Relaxed structures: P4/mmm FePt(100) on Fm-3m Cu(111)

5 cells of FePt(100) on 9 of Cu(111), with [02-1] along [2-31]; the film is strained by +3.1% and −4.8% in the plane and +0.9% along its normal. The learned potential PET-MAD placed the film on the substrate, for up to three pairs of terminations. DFT then relaxed up to 6 Å on each side of the interface, with the rest of the substrate held and the rest of the film rigid, and the same atoms of each slab alone.

The interface (54 Cu, 25 Fe and 25 Pt atoms), relaxed in r2SCAN+rVV10:
104
Lattice="-1.262 6.5574 0 -7.5718 0 0 0 0 38.4" pbc="T T F"
Cu -6.309 0.724 6.861
Cu -3.785 0.724 6.861
Cu -1.261 0.724 6.861
Cu -7.571 2.909 6.861
Cu -5.047 2.909 6.861
Cu -2.523 2.909 6.861
Cu -6.309 5.095 6.861
Cu -3.785 5.095 6.861
Cu -1.261 5.095 6.861
Cu -7.572 1.452 8.888
Cu -5.048 1.452 8.888
Cu -2.524 1.452 8.888
Cu -6.31 3.638 8.888
Cu -3.786 3.638 8.888
Cu -1.262 3.638 8.888
Cu -7.572 5.824 8.888
Cu -5.048 5.824 8.888
Cu -2.524 5.824 8.888
Cu -7.567 0.002 10.921
Cu -5.043 0.002 10.921
Cu -2.519 0.002 10.921
Cu -6.305 2.188 10.921
Cu -3.781 2.188 10.921
Cu -1.257 2.188 10.921
Cu -7.567 4.374 10.921
Cu -5.043 4.374 10.921
Cu -2.519 4.374 10.921
Cu -6.31 0.724 12.971
Cu -3.795 0.715 12.972
Cu -1.271 0.709 12.97
Cu -7.586 2.9 12.966
Cu -5.046 2.911 12.974
Cu -2.528 2.899 12.981
Cu -6.325 5.089 12.966
Cu -3.788 5.087 12.976
Cu -1.265 5.089 12.979
Cu -7.583 1.41 15.016
Cu -2.53 1.405 15.023
Cu -5.043 1.451 15.029
Cu -6.329 3.603 15.003
Cu -1.269 3.621 15.034
Cu -7.582 5.827 15.027
Cu -5.063 5.775 15.008
Cu -3.77 3.611 15.055
Cu -2.518 5.78 15.051
Cu -5.023 0.012 17.042
Cu -1.27 2.174 17.021
Cu -7.563 4.422 17.035
Cu -3.829 6.451 17.036
Cu -6.381 2.138 17.075
Cu -3.729 2.125 17.119
Cu -5.101 4.253 17.052
Cu -2.512 4.318 17.218
Cu -1.33 6.543 17.186
Pt -1.829 0.957 19.192
Pt -5.104 2.256 19.217
Pt -0.787 3.492 19.2
Pt -4.111 4.935 19.206
Pt -7.361 6.103 19.212
Fe -3.967 0.338 20.46
Fe -7.259 1.456 20.525
Fe -2.935 3.029 20.512
Fe -6.241 4.157 20.477
Fe -1.949 5.508 20.557
Pt -1.883 0.965 21.962
Pt -5.09 2.241 21.979
Pt -0.758 3.523 21.964
Pt -4.188 4.913 21.972
Pt -7.274 6.13 21.976
Fe -7.258 1.526 23.333
Fe -2.939 2.967 23.341
Fe -1.946 5.526 23.302
Fe -3.954 0.317 23.404
Fe -6.247 4.16 23.401
Pt -1.819 0.932 24.731
Pt -5.1 2.244 24.731
Pt -0.809 3.555 24.731
Pt -4.09 4.867 24.731
Pt -7.372 6.178 24.731
Fe -3.964 0.277 26.107
Fe -7.245 1.588 26.107
Fe -2.955 2.9 26.107
Fe -6.236 4.211 26.107
Fe -1.945 5.523 26.107
Pt -1.819 0.932 27.483
Pt -5.1 2.244 27.483
Pt -0.809 3.555 27.483
Pt -4.09 4.867 27.483
Pt -7.372 6.178 27.483
Fe -3.964 0.277 28.86
Fe -7.245 1.588 28.86
Fe -2.955 2.9 28.86
Fe -6.236 4.211 28.86
Fe -1.945 5.523 28.86
Pt -1.819 0.932 30.236
Pt -5.1 2.244 30.236
Pt -0.809 3.555 30.236
Pt -4.09 4.867 30.236
Pt -7.372 6.178 30.236
Fe -3.964 0.277 31.612
Fe -7.245 1.588 31.612
Fe -2.955 2.9 31.612
Fe -6.236 4.211 31.612
Fe -1.945 5.523 31.612

The strained slab of P4/mmm FePt(100) alone (25 Fe and 25 Pt atoms), relaxed in r2SCAN+rVV10:
50
Lattice="-1.262 6.5574 0 -7.5718 0 0 0 0 25.6" pbc="T T F"
Pt -1.801 0.969 6.651
Pt -5.082 2.28 6.651
Pt -0.791 3.591 6.651
Pt -4.072 4.903 6.651
Pt -7.353 6.215 6.651
Fe -3.946 0.313 7.905
Fe -7.227 1.624 7.905
Fe -2.937 2.936 7.905
Fe -6.218 4.247 7.905
Fe -1.927 5.559 7.905
Pt -1.8 0.969 9.371
Pt -5.082 2.28 9.371
Pt -0.791 3.592 9.371
Pt -4.072 4.903 9.371
Pt -7.353 6.215 9.371
Fe -3.946 0.313 10.751
Fe -7.227 1.625 10.751
Fe -2.936 2.936 10.751
Fe -6.217 4.248 10.751
Fe -1.927 5.559 10.751
Pt -1.8 0.97 12.112
Pt -5.082 2.281 12.112
Pt -0.791 3.592 12.112
Pt -4.072 4.904 12.112
Pt -7.353 6.215 12.112
Fe -3.946 0.314 13.488
Fe -7.227 1.625 13.488
Fe -2.936 2.937 13.488
Fe -6.217 4.248 13.488
Fe -1.927 5.56 13.488
Pt -1.8 0.97 14.864
Pt -5.082 2.281 14.864
Pt -0.791 3.592 14.864
Pt -4.072 4.904 14.864
Pt -7.353 6.215 14.864
Fe -3.946 0.314 16.241
Fe -7.227 1.625 16.241
Fe -2.936 2.937 16.241
Fe -6.217 4.248 16.241
Fe -1.927 5.56 16.241
Pt -1.8 0.97 17.617
Pt -5.082 2.281 17.617
Pt -0.791 3.592 17.617
Pt -4.072 4.904 17.617
Pt -7.353 6.215 17.617
Fe -3.946 0.314 18.993
Fe -7.227 1.625 18.993
Fe -2.936 2.937 18.993
Fe -6.217 4.248 18.993
Fe -1.927 5.56 18.993

The interface (54 Cu, 25 Fe and 25 Pt atoms), relaxed in r2SCAN+rVV10:
104
Lattice="-1.262 6.5574 0 -7.5718 0 0 0 0 38.4" pbc="T T F"
Cu -6.309 0.724 6.873
Cu -3.785 0.724 6.873
Cu -1.261 0.724 6.873
Cu -7.571 2.909 6.873
Cu -5.047 2.909 6.873
Cu -2.523 2.909 6.873
Cu -6.309 5.095 6.873
Cu -3.785 5.095 6.873
Cu -1.261 5.095 6.873
Cu -7.572 1.452 8.9
Cu -5.048 1.452 8.9
Cu -2.524 1.452 8.9
Cu -6.31 3.638 8.9
Cu -3.786 3.638 8.9
Cu -1.262 3.638 8.9
Cu -7.572 5.824 8.9
Cu -5.048 5.824 8.9
Cu -2.524 5.824 8.9
Cu -7.567 0.002 10.933
Cu -5.043 0.002 10.933
Cu -2.519 0.002 10.933
Cu -6.305 2.188 10.933
Cu -3.781 2.188 10.933
Cu -1.257 2.188 10.933
Cu -7.567 4.374 10.933
Cu -5.043 4.374 10.933
Cu -2.519 4.374 10.933
Cu -6.332 0.711 12.96
Cu -3.779 0.716 13.014
Cu -1.259 0.742 12.976
Cu -7.559 2.924 13.018
Cu -5.078 2.905 12.957
Cu -2.519 2.896 12.986
Cu -6.296 5.094 13.034
Cu -3.802 5.104 12.955
Cu -1.266 5.077 12.967
Cu -3.837 3.623 14.91
Cu -2.55 5.824 14.934
Cu -5.107 1.431 14.95
Cu -7.607 5.801 15.012
Cu -2.485 1.416 15.116
Cu -7.587 1.47 15.05
Cu -1.264 3.606 15.081
Cu -6.304 3.648 15.186
Cu -5.008 5.798 15.175
Cu -3.912 2.219 16.849
Cu -2.724 4.412 16.854
Cu -5.141 0.057 16.982
Cu -1.465 6.549 16.967
Cu -6.453 2.116 17.187
Cu -7.68 4.486 17.184
Cu -1.437 2.359 17.523
Cu -5.135 4.294 17.524
Cu -2.665 0.067 17.586
Fe -2.669 4.825 19.141
Fe -0.44 0.712 19.211
Fe -3.757 2.072 19.15
Fe -6.064 5.943 19.221
Fe -7.038 3.307 19.258
Pt -2.652 0.119 20.386
Pt -5.846 1.378 20.413
Pt -1.651 2.737 20.366
Pt -4.823 4.014 20.361
Pt -8.142 5.317 20.437
Fe -0.472 0.748 21.772
Fe -3.736 2.076 21.849
Fe -7.016 3.345 21.771
Fe -2.727 4.715 21.818
Fe -6.005 5.974 21.825
Pt -2.604 0.1 23.166
Pt -5.892 1.401 23.173
Pt -1.583 2.72 23.158
Pt -4.884 4.03 23.16
Pt -8.151 5.335 23.178
Fe -0.458 0.75 24.538
Fe -3.739 2.062 24.538
Fe -7.02 3.373 24.538
Fe -2.729 4.685 24.538
Fe -6.011 5.996 24.538
Pt -2.603 0.095 25.914
Pt -5.884 1.406 25.914
Pt -1.594 2.717 25.914
Pt -4.875 4.029 25.914
Pt -8.156 5.34 25.914
Fe -0.458 0.75 27.29
Fe -3.739 2.062 27.29
Fe -7.02 3.373 27.29
Fe -2.729 4.685 27.29
Fe -6.011 5.996 27.29
Pt -2.603 0.095 28.667
Pt -5.884 1.406 28.667
Pt -1.594 2.717 28.667
Pt -4.875 4.029 28.667
Pt -8.156 5.34 28.667
Fe -0.458 0.75 30.043
Fe -3.739 2.062 30.043
Fe -7.02 3.373 30.043
Fe -2.729 4.685 30.043
Fe -6.011 5.996 30.043
Pt -2.603 0.095 31.419
Pt -5.884 1.406 31.419
Pt -1.594 2.717 31.419
Pt -4.875 4.029 31.419
Pt -8.156 5.34 31.419

The strained slab of P4/mmm FePt(100) alone (25 Fe and 25 Pt atoms), relaxed in r2SCAN+rVV10:
50
Lattice="-1.262 6.5574 0 -7.5718 0 0 0 0 25.6" pbc="T T F"
Fe -0.472 0.758 6.805
Fe -3.752 2.071 6.803
Fe -7.038 3.381 6.803
Fe -2.741 4.693 6.803
Fe -6.028 6.007 6.802
Pt -2.619 0.102 7.923
Pt -5.899 1.417 7.925
Pt -1.609 2.725 7.927
Pt -4.89 4.039 7.917
Pt -8.169 5.349 7.927
Fe -0.475 0.756 9.326
Fe -3.753 2.075 9.32
Fe -7.035 3.381 9.323
Fe -2.745 4.693 9.322
Fe -6.025 6.005 9.32
Pt -2.622 0.104 10.723
Pt -5.897 1.414 10.723
Pt -1.608 2.725 10.724
Pt -4.891 4.039 10.719
Pt -8.171 5.349 10.724
Fe -0.473 0.759 12.112
Fe -3.754 2.07 12.112
Fe -7.036 3.382 12.112
Fe -2.745 4.693 12.112
Fe -6.026 6.005 12.112
Pt -2.619 0.103 13.488
Pt -5.9 1.415 13.488
Pt -1.609 2.726 13.488
Pt -4.89 4.037 13.488
Pt -8.171 5.349 13.488
Fe -0.473 0.759 14.864
Fe -3.754 2.07 14.864
Fe -7.036 3.382 14.864
Fe -2.745 4.693 14.864
Fe -6.026 6.005 14.864
Pt -2.619 0.103 16.241
Pt -5.9 1.415 16.241
Pt -1.609 2.726 16.241
Pt -4.89 4.037 16.241
Pt -8.171 5.349 16.241
Fe -0.473 0.759 17.617
Fe -3.754 2.07 17.617
Fe -7.036 3.382 17.617
Fe -2.745 4.693 17.617
Fe -6.026 6.005 17.617
Pt -2.619 0.103 18.993
Pt -5.9 1.415 18.993
Pt -1.609 2.726 18.993
Pt -4.89 4.037 18.993
Pt -8.171 5.349 18.993
